Relaxed structures from a DFT study of an adlayer of dmbd on Ru/Si-terminated CsCl-type RuSi(110)

They can include metastable forms and reference structures, such as a clean host or a free molecule. Learned potentials proposed many of the starting structures, and made any amorphous part.

A slab (C6H10Ru32Si32), relaxed in rev-vdW-DF2 with the first 32 atoms held:
80
Lattice="10.1525 0 0 -3.3842 9.5719 0 0 0 25" pbc="T T F"
Ru 0.846 1.196 6
Si 3.384 1.196 6
Ru 5.922 1.196 6
Si 8.46 1.196 6
Si 0 3.59 6
Ru 2.538 3.59 6
Si 5.076 3.59 6
Ru 7.614 3.59 6
Ru -0.846 5.982 6
Si 1.692 5.982 6
Ru 4.23 5.982 6
Si 6.768 5.982 6
Si -1.692 8.375 6
Ru 0.846 8.375 6
Si 3.384 8.375 6
Ru 5.922 8.375 6
Si 0 0 8.072
Ru 2.538 0 8.072
Si 5.076 0 8.072
Ru 7.614 0 8.072
Ru -0.846 2.393 8.072
Si 1.692 2.393 8.072
Ru 4.23 2.393 8.072
Si 6.768 2.393 8.072
Si -1.692 4.786 8.072
Ru 0.846 4.786 8.072
Si 3.384 4.786 8.072
Ru 5.922 4.786 8.072
Ru -2.538 7.179 8.072
Si 0 7.179 8.072
Ru 2.538 7.179 8.072
Si 5.076 7.179 8.072
Ru 0.847 1.206 10.084
Ru 5.916 1.194 10.082
Ru 2.501 3.615 10.127
Ru 7.615 3.596 10.082
Ru -0.803 5.954 10.132
Ru 4.193 6.009 10.127
Ru 0.887 8.344 10.132
Ru 5.914 8.372 10.084
Si 3.383 1.197 10.174
Si 8.459 1.197 10.154
Si -0.001 3.581 10.207
Si 5.092 3.578 10.18
Si 6.767 5.983 10.174
Si -1.71 8.388 10.182
Si 3.391 8.379 10.207
Si 1.693 5.982 10.26
Ru 2.54 0.016 12.114
Ru 7.628 0.035 12.114
Ru 4.226 2.377 12.119
Ru 9.278 2.368 12.114
Si 3.436 4.749 12.146
Ru 5.936 4.795 12.119
Ru 7.6 7.172 12.114
Si 5.087 0.017 12.235
Si 1.67 2.371 12.249
Si 8.448 4.77 12.235
Si -0.043 7.209 12.166
Si 5.089 7.207 12.249
Si 6.748 2.407 12.295
Ru 0.863 4.784 12.339
Ru 2.545 7.164 12.34
Si -3.364 9.558 12.304
C 0.284 5.143 14.486
C 2.011 7.589 14.485
C 1.695 5.057 14.552
H -0.23 6.097 14.618
C 2.565 6.288 14.552
H 0.94 7.754 14.617
H 3.248 3.512 14.812
H 4.541 5.342 14.811
H -0.281 4.288 14.867
H 2.628 8.407 14.867
H 1.584 2.975 15.121
H 4.489 7.09 15.121
C 2.274 3.824 15.217
C 3.92 6.155 15.217
H 2.411 4.032 16.293
H 3.771 5.956 16.293

A slab (C6H10Ru32Si32), relaxed in rev-vdW-DF2 with the first 32 atoms held:
80
Lattice="10.1525 0 0 -3.3842 9.5719 0 0 0 25" pbc="T T F"
Ru 0.846 1.196 6
Si 3.384 1.196 6
Ru 5.922 1.196 6
Si 8.46 1.196 6
Si 0 3.59 6
Ru 2.538 3.59 6
Si 5.076 3.59 6
Ru 7.614 3.59 6
Ru -0.846 5.982 6
Si 1.692 5.982 6
Ru 4.23 5.982 6
Si 6.768 5.982 6
Si -1.692 8.375 6
Ru 0.846 8.375 6
Si 3.384 8.375 6
Ru 5.922 8.375 6
Si 0 0 8.072
Ru 2.538 0 8.072
Si 5.076 0 8.072
Ru 7.614 0 8.072
Ru -0.846 2.393 8.072
Si 1.692 2.393 8.072
Ru 4.23 2.393 8.072
Si 6.768 2.393 8.072
Si -1.692 4.786 8.072
Ru 0.846 4.786 8.072
Si 3.384 4.786 8.072
Ru 5.922 4.786 8.072
Ru -2.538 7.179 8.072
Si 0 7.179 8.072
Ru 2.538 7.179 8.072
Si 5.076 7.179 8.072
Ru 0.799 1.227 10.134
Ru 5.97 1.166 10.134
Ru 2.53 3.586 10.082
Ru 7.654 3.561 10.136
Ru -0.854 5.982 10.078
Ru 4.238 5.983 10.078
Ru 0.854 8.379 10.082
Ru 5.882 8.404 10.136
Si 3.384 1.196 10.173
Si 0.013 3.599 10.187
Si 5.061 3.6 10.182
Si 1.692 5.983 10.155
Si 6.768 5.982 10.176
Si -1.677 8.365 10.182
Si 3.371 8.366 10.187
Si 8.46 1.197 10.258
Ru 2.565 0.005 12.113
Ru 4.204 2.388 12.113
Ru 0.85 4.817 12.105
Ru 5.923 4.797 12.12
Ru 2.534 7.148 12.106
Ru 7.614 7.168 12.12
Si 6.71 2.416 12.169
Si -1.688 4.809 12.218
Si 5.072 7.156 12.218
Si -3.326 9.55 12.169
Si 1.697 2.404 12.271
Si 3.392 4.767 12.293
Si -0.008 7.198 12.293
Si 1.687 9.561 12.271
Ru 7.6 0.008 12.354
Ru -0.831 2.385 12.354
C 7.842 0.765 14.531
C 9.079 1.63 14.531
C 8.948 3.037 14.494
C 4.589 8.93 14.494
H 7.973 3.513 14.609
H 5.564 8.454 14.608
H 0.497 0.101 14.84
H 6.272 2.295 14.84
H -0.367 3.64 14.852
H 3.752 8.328 14.854
H 5.778 0.629 15.173
C 0.146 1.065 15.234
C 6.622 1.33 15.233
H 0.99 1.768 15.174
H -0.109 0.915 16.299
H 6.878 1.481 16.299

A slab (C12H20Ru32Si32), relaxed in rev-vdW-DF2 with the first 32 atoms held:
96
Lattice="10.1525 0 0 -3.3842 9.5719 0 0 0 25" pbc="T T F"
Ru 0.846 1.196 6
Si 3.384 1.196 6
Ru 5.922 1.196 6
Si 8.46 1.196 6
Si 0 3.59 6
Ru 2.538 3.59 6
Si 5.076 3.59 6
Ru 7.614 3.59 6
Ru -0.846 5.982 6
Si 1.692 5.982 6
Ru 4.23 5.982 6
Si 6.768 5.982 6
Si -1.692 8.375 6
Ru 0.846 8.375 6
Si 3.384 8.375 6
Ru 5.922 8.375 6
Si 0 0 8.072
Ru 2.538 0 8.072
Si 5.076 0 8.072
Ru 7.614 0 8.072
Ru -0.846 2.393 8.072
Si 1.692 2.393 8.072
Ru 4.23 2.393 8.072
Si 6.768 2.393 8.072
Si -1.692 4.786 8.072
Ru 0.846 4.786 8.072
Si 3.384 4.786 8.072
Ru 5.922 4.786 8.072
Ru -2.538 7.179 8.072
Si 0 7.179 8.072
Ru 2.538 7.179 8.072
Si 5.076 7.179 8.072
Ru 0.839 1.202 10.145
Ru 5.914 1.19 10.077
Ru 2.538 3.586 10.086
Ru 7.622 3.59 10.102
Ru -0.879 6.01 10.124
Ru 4.276 5.96 10.11
Ru 5.965 8.35 10.146
Ru 0.797 8.41 10.122
Si 3.381 1.203 10.184
Si 8.441 1.194 10.197
Si 0.007 3.598 10.204
Si 5.067 3.583 10.167
Si 1.716 5.975 10.164
Si 6.779 5.993 10.245
Si 3.386 8.364 10.165
Si -1.698 8.384 10.258
Ru 4.238 2.395 12.11
Ru 0.882 4.799 12.118
Ru 2.538 7.176 12.099
Ru 4.196 9.546 12.115
Si 10.098 0.039 12.167
Si 1.686 2.433 12.207
Si 6.765 2.357 12.184
Ru 9.249 2.432 12.234
Ru 5.952 4.72 12.211
Si -1.675 4.806 12.168
Si 0.057 7.16 12.169
Si 1.684 9.562 12.221
Ru 2.517 0.036 12.324
Si 3.396 4.809 12.306
Si 5.054 7.144 12.253
Ru -2.486 7.202 12.35
C 2.027 0.563 14.446
C 6.341 4.417 14.437
C 8.838 2.776 14.477
H 7.268 4.973 14.526
C 7.137 7.68 14.517
C -0.761 8.85 14.526
H 0.957 0.682 14.623
H -1.124 3.839 14.636
C -1.612 7.618 14.624
H 6.621 8.64 14.574
H 7.676 0.176 14.674
H 4.399 2.398 14.696
H 2.617 1.408 14.805
H 5.502 5.002 14.835
H 1.195 7.887 14.832
H 4.585 0.08 14.922
H -0.462 2.207 14.867
H -0.078 6.059 14.884
H 6.559 6.859 14.943
C 7.559 2.306 15.025
C 6.407 3.078 15.021
C 0.613 8.76 15.16
C -0.974 6.47 15.377
C 7.583 0.886 15.529
C 5.085 2.601 15.551
H -1.686 5.658 15.552
H 6.69 0.589 16.088
H 4.599 3.394 16.142
H 8.463 0.716 16.17
H 5.136 1.699 16.167
H 0.507 8.706 16.259
H -0.661 6.832 16.37

A slab (C12H20Ru32Si32), relaxed in rev-vdW-DF2 with the first 32 atoms held:
96
Lattice="10.1525 0 0 -3.3842 9.5719 0 0 0 25" pbc="T T F"
Ru 0.846 1.196 6
Si 3.384 1.196 6
Ru 5.922 1.196 6
Si 8.46 1.196 6
Si 0 3.59 6
Ru 2.538 3.59 6
Si 5.076 3.59 6
Ru 7.614 3.59 6
Ru -0.846 5.982 6
Si 1.692 5.982 6
Ru 4.23 5.982 6
Si 6.768 5.982 6
Si -1.692 8.375 6
Ru 0.846 8.375 6
Si 3.384 8.375 6
Ru 5.922 8.375 6
Si 0 0 8.072
Ru 2.538 0 8.072
Si 5.076 0 8.072
Ru 7.614 0 8.072
Ru -0.846 2.393 8.072
Si 1.692 2.393 8.072
Ru 4.23 2.393 8.072
Si 6.768 2.393 8.072
Si -1.692 4.786 8.072
Ru 0.846 4.786 8.072
Si 3.384 4.786 8.072
Ru 5.922 4.786 8.072
Ru -2.538 7.179 8.072
Si 0 7.179 8.072
Ru 2.538 7.179 8.072
Si 5.076 7.179 8.072
Ru 0.827 8.35 10.043
Ru 0.798 1.218 10.133
Ru 5.965 1.206 10.06
Ru 2.506 3.607 10.099
Ru 7.656 3.569 10.137
Ru -0.798 5.939 10.129
Ru 4.209 5.994 10.09
Ru 5.891 8.399 10.102
Si 3.438 1.164 10.189
Si 5.085 3.589 10.158
Si 1.694 5.976 10.201
Si 6.767 5.991 10.182
Si -1.691 8.379 10.166
Si 3.328 8.377 10.206
Si 8.451 1.185 10.275
Si -0.009 3.578 10.251
Si 1.751 2.351 12.109
Ru 4.265 2.417 12.095
Ru 5.897 4.793 12.113
Ru -2.508 7.202 12.104
Ru 2.473 7.183 12.146
Ru -0.823 9.562 12.113
Si 6.737 2.322 12.227
Si 3.403 4.825 12.235
Si 8.427 4.829 12.164
Si 0.016 7.217 12.237
Si 5.137 7.151 12.203
Ru 4.146 9.458 12.243
Si 6.765 9.555 12.25
Ru 0.893 4.707 12.317
Ru 9.286 2.407 12.357
Si 5.061 0.143 12.87
C 8.741 2.919 14.477
C 0.952 3.828 14.511
C 0.51 5.172 14.459
C 4.25 9.049 14.455
C -0.018 2.683 14.551
H 8.337 3.929 14.583
H 5.282 8.723 14.635
H 2.837 2.699 14.712
H -0.532 5.437 14.65
C 4.919 0.229 14.813
H 7.519 0.507 14.816
H 1.389 1.02 14.845
H 1.225 5.93 14.776
H 8.084 2.16 14.904
H 2.968 4.441 14.993
H 3.874 0.44 15.088
H 5.521 1.116 15.091
C 2.312 3.573 15.128
H 4.57 6.386 15.078
H 9.847 0.647 15.219
C 3.317 8.146 15.177
C 0.457 1.432 15.26
C 2.027 8.54 15.424
C 3.963 6.943 15.813
H 0.08 7.715 15.85
H 2.187 3.401 16.212
H 0.639 1.667 16.325
H 3.246 6.246 16.264
C 1.054 7.864 16.347
H 4.66 7.266 16.607
H 1.396 6.898 16.739
H 0.858 8.524 17.211

A slab (C12H20Ru32Si32), relaxed in rev-vdW-DF2 with the first 32 atoms held:
96
Lattice="10.1525 0 0 -3.3842 9.5719 0 0 0 25" pbc="T T F"
Ru 0.846 1.196 6
Si 3.384 1.196 6
Ru 5.922 1.196 6
Si 8.46 1.196 6
Si 0 3.59 6
Ru 2.538 3.59 6
Si 5.076 3.59 6
Ru 7.614 3.59 6
Ru -0.846 5.982 6
Si 1.692 5.982 6
Ru 4.23 5.982 6
Si 6.768 5.982 6
Si -1.692 8.375 6
Ru 0.846 8.375 6
Si 3.384 8.375 6
Ru 5.922 8.375 6
Si 0 0 8.072
Ru 2.538 0 8.072
Si 5.076 0 8.072
Ru 7.614 0 8.072
Ru -0.846 2.393 8.072
Si 1.692 2.393 8.072
Ru 4.23 2.393 8.072
Si 6.768 2.393 8.072
Si -1.692 4.786 8.072
Ru 0.846 4.786 8.072
Si 3.384 4.786 8.072
Ru 5.922 4.786 8.072
Ru -2.538 7.179 8.072
Si 0 7.179 8.072
Ru 2.538 7.179 8.072
Si 5.076 7.179 8.072
Ru 0.878 1.181 10.103
Ru 5.914 1.187 10.075
Ru 2.496 3.615 10.117
Ru 7.62 3.6 10.074
Ru -0.837 5.978 10.145
Ru 4.192 6.014 10.117
Ru 0.853 8.368 10.145
Ru 5.947 8.351 10.103
Si 3.396 1.2 10.199
Si 8.451 1.203 10.154
Si -0.008 3.584 10.209
Si 5.098 3.574 10.158
Si 1.686 5.986 10.245
Si 6.769 5.97 10.199
Si 3.386 8.385 10.209
Si -1.698 8.38 10.27
Ru 7.63 0.045 12.11
Ru 4.252 2.415 12.108
Ru 9.269 2.363 12.11
Si 3.428 4.755 12.15
Ru 5.909 4.758 12.108
Si 5.083 0.025 12.224
Si 10.138 0.01 12.238
Si 1.67 2.392 12.188
Si 8.439 4.77 12.224
Si -0.039 7.206 12.167
Si 5.069 7.2 12.188
Ru 2.539 0.02 12.261
Ru 0.865 4.788 12.314
Ru 2.542 7.16 12.314
Ru 7.595 7.171 12.261
Si 6.762 2.397 12.386
C 2.167 0.279 14.489
H 1.124 0.634 14.545
C 1.719 5.043 14.537
C 0.312 5.134 14.454
C 2.586 6.268 14.537
C 7.225 7.433 14.488
C 2.032 7.565 14.454
H 6.542 8.299 14.544
H -0.189 6.094 14.577
H 0.96 7.717 14.578
H 6.655 6.535 14.749
H 2.825 1.115 14.751
H 3.256 3.487 14.788
H -0.26 4.282 14.831
H 4.566 5.337 14.787
H 2.645 8.388 14.832
H 1.581 2.975 15.123
H 4.49 7.087 15.123
C 2.289 3.811 15.203
C 3.938 6.141 15.202
C -1.792 7.604 15.419
C -1.001 8.722 15.42
H 4.224 0.048 16.118
H 8.127 5.569 16.115
H 2.442 4.021 16.276
H 3.791 5.925 16.276
C -1.705 6.549 16.499
C 0.022 8.99 16.501
H -0.702 6.434 16.932
H 0.464 8.081 16.933
H -2.391 6.801 17.328
H -0.445 9.552 17.331

A slab (C12H20Ru32Si32), relaxed in rev-vdW-DF2 with the first 32 atoms held:
96
Lattice="10.1525 0 0 -3.3842 9.5719 0 0 0 25" pbc="T T F"
Ru 0.846 1.196 6
Si 3.384 1.196 6
Ru 5.922 1.196 6
Si 8.46 1.196 6
Si 0 3.59 6
Ru 2.538 3.59 6
Si 5.076 3.59 6
Ru 7.614 3.59 6
Ru -0.846 5.982 6
Si 1.692 5.982 6
Ru 4.23 5.982 6
Si 6.768 5.982 6
Si -1.692 8.375 6
Ru 0.846 8.375 6
Si 3.384 8.375 6
Ru 5.922 8.375 6
Si 0 0 8.072
Ru 2.538 0 8.072
Si 5.076 0 8.072
Ru 7.614 0 8.072
Ru -0.846 2.393 8.072
Si 1.692 2.393 8.072
Ru 4.23 2.393 8.072
Si 6.768 2.393 8.072
Si -1.692 4.786 8.072
Ru 0.846 4.786 8.072
Si 3.384 4.786 8.072
Ru 5.922 4.786 8.072
Ru -2.538 7.179 8.072
Si 0 7.179 8.072
Ru 2.538 7.179 8.072
Si 5.076 7.179 8.072
Ru 0.794 1.227 10.134
Ru 2.533 3.584 10.101
Ru -0.808 5.949 10.101
Ru 4.239 5.98 10.068
Ru 0.857 8.378 10.088
Ru 5.877 8.406 10.126
Si 3.381 1.192 10.209
Ru 5.921 1.194 10.156
Si -0.005 3.586 10.229
Si 5.07 3.602 10.197
Ru 7.648 3.56 10.151
Si 1.698 5.997 10.166
Si 6.781 5.981 10.163
Si -1.675 8.357 10.161
Si 3.37 8.371 10.158
Si 8.45 1.199 10.266
Ru 5.925 4.82 12.115
Ru -2.523 7.181 12.093
Ru 2.569 7.176 12.095
Ru -0.84 9.533 12.112
Si 1.66 2.372 12.181
Ru 4.152 2.444 12.238
Si 6.681 2.405 12.184
Si -1.671 4.825 12.232
Ru 0.912 4.795 12.209
Si 3.409 4.812 12.188
Si 5.104 7.17 12.194
Si -3.334 9.548 12.177
Si 5.052 0.006 12.251
Ru 7.584 0.002 12.332
Si -0.008 7.175 12.301
Ru 9.28 2.361 12.374
C 1.258 4.609 14.438
C 4.761 8.768 14.374
C 7.834 0.571 14.49
C 3.56 2.775 14.466
C 8.63 2.938 14.493
H 7.585 3.247 14.505
H 5.793 8.419 14.455
C 8.959 1.571 14.559
H 2.584 2.301 14.601
H 1.022 3.553 14.564
H 5.711 4.566 14.67
H 4.026 8.057 14.743
H 0.439 5.233 14.819
H 0.565 0.285 14.922
H 4.323 2.102 14.864
H -0.848 3.666 14.937
H 6.171 1.894 14.997
C 3.636 4.127 15.029
C 2.542 4.975 15.037
H 2.134 7.092 15.01
H 5.82 0.162 15.183
C 6.6 0.93 15.29
C 0.011 1.124 15.368
H 0.718 1.948 15.527
C 4.993 4.54 15.524
C 2.522 6.322 15.706
H 5.023 5.534 15.983
H 3.489 6.653 16.098
H 5.395 3.814 16.25
H 9.807 0.795 16.361
H 6.876 1.002 16.359
H 1.813 6.297 16.552

A slab (C18H30Ru32Si32), relaxed in rev-vdW-DF2 with the first 32 atoms held:
112
Lattice="10.1525 0 0 -3.3842 9.5719 0 0 0 25" pbc="T T F"
Ru 0.846 1.196 6
Si 3.384 1.196 6
Ru 5.922 1.196 6
Si 8.46 1.196 6
Si 0 3.59 6
Ru 2.538 3.59 6
Si 5.076 3.59 6
Ru 7.614 3.59 6
Ru -0.846 5.982 6
Si 1.692 5.982 6
Ru 4.23 5.982 6
Si 6.768 5.982 6
Si -1.692 8.375 6
Ru 0.846 8.375 6
Si 3.384 8.375 6
Ru 5.922 8.375 6
Si 0 0 8.072
Ru 2.538 0 8.072
Si 5.076 0 8.072
Ru 7.614 0 8.072
Ru -0.846 2.393 8.072
Si 1.692 2.393 8.072
Ru 4.23 2.393 8.072
Si 6.768 2.393 8.072
Si -1.692 4.786 8.072
Ru 0.846 4.786 8.072
Si 3.384 4.786 8.072
Ru 5.922 4.786 8.072
Ru -2.538 7.179 8.072
Si 0 7.179 8.072
Ru 2.538 7.179 8.072
Si 5.076 7.179 8.072
Ru 0.847 1.211 10.117
Ru 5.91 1.196 10.067
Ru 2.494 3.63 10.142
Ru 7.633 3.584 10.102
Ru -0.846 5.988 10.137
Ru 4.242 5.978 10.144
Ru 0.862 8.371 10.139
Ru 5.933 8.359 10.104
Si 3.383 1.208 10.184
Si 8.447 1.181 10.159
Si 0.008 3.599 10.231
Si 5.087 3.579 10.175
Si 6.767 5.975 10.242
Si -1.709 8.387 10.245
Si 3.39 8.372 10.165
Si 1.693 5.988 10.251
Ru 7.565 0 12.093
Ru 4.234 2.394 12.106
Si -0.059 7.231 12.144
Ru 2.54 0.031 12.242
Si 5.052 0.009 12.213
Si 10.133 0.007 12.171
Ru 9.267 2.344 12.207
Si 1.678 2.425 12.207
Si 6.762 2.353 12.189
Ru 5.991 4.684 12.232
Si -1.685 4.806 12.163
Si 3.461 4.756 12.2
Si 5.075 7.153 12.208
Ru 0.832 4.863 12.334
Ru 2.593 7.139 12.306
Ru 7.568 7.219 12.262
C 9.009 2.324 14.431
C 6.728 4.206 14.448
C 0.17 5.53 14.385
H -0.22 6.55 14.443
C 2.01 7.773 14.361
C 2.229 0.308 14.512
H 1.193 0.673 14.506
H 7.72 4.654 14.497
C 1.549 5.283 14.529
C 2.491 6.448 14.501
C 7.174 7.586 14.509
H 0.949 7.999 14.459
H 6.581 8.513 14.508
H -0.83 3.345 14.627
H 2.654 8.564 14.741
H 2.884 1.145 14.774
H -0.364 1.643 14.794
H 4.623 2.237 14.822
H 6.507 6.765 14.78
H 2.933 3.64 14.923
H -0.512 4.835 14.869
H 6.005 4.905 14.872
H 4.311 5.364 14.98
H 4.604 9.452 14.983
C 7.718 2.007 15.057
C 6.655 2.887 15.067
H 4.442 7.135 15.127
H 1.226 3.264 15.23
C 1.986 4.052 15.293
C 3.777 6.274 15.269
C -1.873 7.701 15.477
C -1.015 8.771 15.469
C 5.318 2.529 15.641
C 7.693 0.655 15.717
H 6.728 0.37 16.148
H 4.2 0.041 16.245
H 4.864 3.389 16.156
H 3.547 6.199 16.349
H 5.356 1.7 16.354
H 2.124 4.304 16.361
H 7.74 5.79 16.363
H 8.45 0.614 16.52
C -1.825 6.688 16.599
C 0.011 8.941 16.564
H -0.804 6.366 16.856
H 0.468 7.992 16.886
H -2.256 7.12 17.521
H -0.451 9.395 17.462

A slab (C18H30Ru32Si32), relaxed in rev-vdW-DF2 with the first 32 atoms held:
112
Lattice="10.1525 0 0 -3.3842 9.5719 0 0 0 25" pbc="T T F"
Ru 0.846 1.196 6
Si 3.384 1.196 6
Ru 5.922 1.196 6
Si 8.46 1.196 6
Si 0 3.59 6
Ru 2.538 3.59 6
Si 5.076 3.59 6
Ru 7.614 3.59 6
Ru -0.846 5.982 6
Si 1.692 5.982 6
Ru 4.23 5.982 6
Si 6.768 5.982 6
Si -1.692 8.375 6
Ru 0.846 8.375 6
Si 3.384 8.375 6
Ru 5.922 8.375 6
Si 0 0 8.072
Ru 2.538 0 8.072
Si 5.076 0 8.072
Ru 7.614 0 8.072
Ru -0.846 2.393 8.072
Si 1.692 2.393 8.072
Ru 4.23 2.393 8.072
Si 6.768 2.393 8.072
Si -1.692 4.786 8.072
Ru 0.846 4.786 8.072
Si 3.384 4.786 8.072
Ru 5.922 4.786 8.072
Ru -2.538 7.179 8.072
Si 0 7.179 8.072
Ru 2.538 7.179 8.072
Si 5.076 7.179 8.072
Ru 0.827 8.355 10.047
Ru 0.8 1.224 10.124
Ru 5.977 1.196 10.065
Ru 2.504 3.616 10.098
Ru 7.627 3.59 10.147
Ru 4.247 5.974 10.102
Ru 5.924 8.379 10.137
Si 3.427 1.161 10.158
Si -0.01 3.596 10.238
Si 5.08 3.567 10.166
Ru -0.842 5.977 10.15
Si 1.694 5.991 10.178
Si -1.689 8.383 10.185
Si 3.34 8.379 10.198
Si 8.453 1.193 10.271
Si 6.764 5.986 10.261
Ru 2.547 0.003 12.098
Si 1.743 2.365 12.119
Ru 4.242 2.355 12.073
Ru 2.492 7.195 12.12
Si 10.141 0.003 12.212
Si 6.74 2.36 12.214
Si 3.378 4.79 12.157
Ru 5.883 4.765 12.229
Si 8.422 4.812 12.165
Si 0.012 7.215 12.207
Si 5.088 7.182 12.193
Ru -0.836 2.431 12.325
Ru 0.895 4.754 12.302
Ru -2.526 7.181 12.276
Ru 4.166 9.497 12.271
Si 5.045 0.037 12.824
C 5.532 4.905 14.415
C 0.436 5.311 14.411
C 0.135 2.793 14.546
C 8.887 2.908 14.475
C 1.001 4.011 14.489
H 4.8 5.72 14.501
C 7.458 7.346 14.511
C 4.11 9.453 14.53
H 8.414 3.885 14.587
H 5.004 3.973 14.644
H -0.629 5.476 14.578
H 6.545 7.956 14.61
C 4.71 0.175 14.746
H 7.124 0.899 14.704
H 2.981 3.086 14.747
H 1.073 6.133 14.743
H 1.684 1.253 14.766
H -1.864 8.016 14.778
H 5.176 9.416 14.776
H 3.619 0.167 14.904
H 8.314 2.095 14.912
H 5.059 1.199 14.999
H 2.909 4.841 15.042
H 0.036 0.724 15.167
C 0.729 1.572 15.211
C 2.357 3.899 15.15
C 6.614 5.105 15.402
C 3.349 8.517 15.386
C 7.405 6.212 15.492
C 2.007 8.692 15.539
H 5.093 7.295 15.823
H 6.351 3.069 16.075
H 0.185 7.726 16.112
H 2.223 3.71 16.232
H 0.919 1.797 16.276
C 4.139 7.591 16.276
C 6.639 4.049 16.488
H 3.595 6.672 16.54
C 1.162 7.974 16.545
H -1.016 5.881 16.818
C -1.973 6.434 16.78
H 1.613 7.049 16.93
H -1.741 7.499 16.912
H 7.62 3.935 16.971
H 4.389 8.102 17.224
H 5.902 4.284 17.279
H 0.957 8.628 17.414
H 7.596 6.119 17.658

A slab (C18H30Ru32Si32), relaxed in rev-vdW-DF2 with the first 32 atoms held:
112
Lattice="10.1525 0 0 -3.3842 9.5719 0 0 0 25" pbc="T T F"
Ru 0.846 1.196 6
Si 3.384 1.196 6
Ru 5.922 1.196 6
Si 8.46 1.196 6
Si 0 3.59 6
Ru 2.538 3.59 6
Si 5.076 3.59 6
Ru 7.614 3.59 6
Ru -0.846 5.982 6
Si 1.692 5.982 6
Ru 4.23 5.982 6
Si 6.768 5.982 6
Si -1.692 8.375 6
Ru 0.846 8.375 6
Si 3.384 8.375 6
Ru 5.922 8.375 6
Si 0 0 8.072
Ru 2.538 0 8.072
Si 5.076 0 8.072
Ru 7.614 0 8.072
Ru -0.846 2.393 8.072
Si 1.692 2.393 8.072
Ru 4.23 2.393 8.072
Si 6.768 2.393 8.072
Si -1.692 4.786 8.072
Ru 0.846 4.786 8.072
Si 3.384 4.786 8.072
Ru 5.922 4.786 8.072
Ru -2.538 7.179 8.072
Si 0 7.179 8.072
Ru 2.538 7.179 8.072
Si 5.076 7.179 8.072
Ru 0.847 1.21 10.116
Ru 5.91 1.195 10.067
Ru 2.494 3.629 10.141
Ru 7.634 3.583 10.102
Ru -0.845 5.987 10.137
Ru 4.242 5.977 10.144
Ru 0.862 8.37 10.139
Ru 5.933 8.357 10.105
Si 3.383 1.206 10.184
Si 8.447 1.179 10.158
Si 0.008 3.598 10.23
Si 5.087 3.577 10.175
Si 6.767 5.974 10.242
Si -1.708 8.385 10.245
Si 3.389 8.371 10.165
Si 1.693 5.987 10.251
Ru 4.234 2.393 12.106
Si -0.057 7.229 12.145
Ru 4.18 9.57 12.093
Ru 2.54 0.029 12.242
Si 5.052 0.007 12.214
Si 10.134 0.004 12.17
Ru 9.267 2.341 12.206
Si 1.678 2.423 12.206
Si 6.762 2.352 12.188
Ru 5.991 4.681 12.232
Si -1.684 4.804 12.163
Si 3.461 4.754 12.199
Si 5.076 7.152 12.209
Ru 0.833 4.859 12.333
Ru 2.592 7.136 12.306
Ru 7.569 7.216 12.262
C 9.014 2.313 14.43
C 0.175 5.52 14.387
H -0.216 6.539 14.447
C 2.013 7.763 14.363
C 2.228 0.304 14.509
H 1.191 0.664 14.505
C 6.733 4.194 14.451
H 7.726 4.641 14.496
C 1.554 5.273 14.529
C 2.495 6.437 14.501
C 7.181 7.576 14.51
H 0.952 7.987 14.463
H 6.584 8.501 14.512
H -0.825 3.334 14.625
H 2.657 8.553 14.744
H 2.88 1.143 14.772
H -0.358 1.633 14.791
H 4.633 2.206 14.833
H 6.519 6.752 14.782
H 2.938 3.629 14.916
H -0.507 4.824 14.872
H 6.011 4.892 14.876
H 4.316 5.352 14.972
H 4.607 9.439 14.976
C 7.725 1.995 15.057
C 6.661 2.874 15.069
H 4.447 7.123 15.124
H 1.232 3.252 15.227
C 1.993 4.04 15.289
C 3.783 6.261 15.266
C -1.864 7.695 15.477
C -1.01 8.767 15.467
C 5.327 2.515 15.647
C 7.7 0.641 15.713
H 6.736 0.356 16.146
H 4.867 3.379 16.15
H 4.213 0.032 16.23
H 3.555 6.183 16.346
H 5.372 1.697 16.373
H 2.134 4.291 16.357
H 7.772 5.774 16.353
H 8.461 0.596 16.512
C -1.814 6.682 16.599
C 0.016 8.947 16.561
H -0.791 6.379 16.871
H 0.463 8 16.901
H -0.442 9.423 17.448
H -2.268 7.105 17.514
